Relaxed point defects in ZrAs2O7 (P21)

Each is one defect in a periodic cell, named by the atoms that it adds and removes. Nearby atoms may have rearranged, and its site needn't be the most stable one. Unless it was free, the lattice is the bulk crystal's, which may come from another functional.

One interstitial He atom (As4HeO14Zr2), relaxed in r2SCAN with the lattice free:
21
Lattice="-4.9272 -0.0024 -0.0424 5.7013 0.0104 -5.3745 11.3972 -10.8096 -10.7338" pbc="T T T"
O 9.436 -10.026 -12.884
O 12.184 -8.619 -11.968
As 8.585 -9.462 -11.459
Zr 10.943 -7.009 -11.475
O 9.662 -8.471 -10.662
O 7.135 -6.667 -9.826
He 6.807 -9.068 -9.109
O 8.499 -4.599 -8.599
As 7.725 -6.143 -8.358
O 3.978 -7.149 -7.785
O 6.484 -5.845 -7.289
O 5.074 -1.364 -6.374
O 4.057 -5.4 -5.553
O 2.533 -3.082 -5.479
O 2.432 0 -5.247
As 3.616 -4.058 -4.671
Zr 1.246 -1.625 -4.698
O 0.016 -3.229 -4.149
O -0.029 -0.471 -3.528
O 2.472 -1.743 -2.994
As -1.242 -0.781 -2.432
